Relaxed crystal structures

Mg2ZnO3 (P-3m1), relaxed in HSE06:
{"group": "P-3m1", "cell": {"a": 2.991, "c": 7.308}, "sites": [["Mg", "2d", "1/3", "2/3", 0.3342], ["Zn", "1a", 0, 0, 0], ["O", "1b", 0, 0, 0.5], ["O", "2d", "1/3", "2/3", 0.8282]]}

Sr2ZnMoO6 (I4/m), relaxed in HSE06:
{"group": "I4/m", "cell": {"a": 5.562, "c": 8.006}, "sites": [["Sr", "4d", 0, 0.5, 0.25], ["Zn", "2a", 0, 0, 0], ["Mo", "2b", 0, 0, 0.5], ["O", "4e", 0, 0, 0.2622], ["O", "8h", 0.2206, 0.304, 0]]}

BaPr2ZnO5 (I4/mcm), relaxed in HSE06:
{"group": "I4/mcm", "cell": {"a": 6.821, "c": 11.589}, "sites": [["Ba", "4a", 0, 0, 0.25], ["Pr", "8h", 0.1728, 0.6728, 0], ["Zn", "4b", 0, 0.5, 0.25], ["O", "4c", 0, 0, 0], ["O", "16l", 0.1439, 0.6439, 0.3682]]}
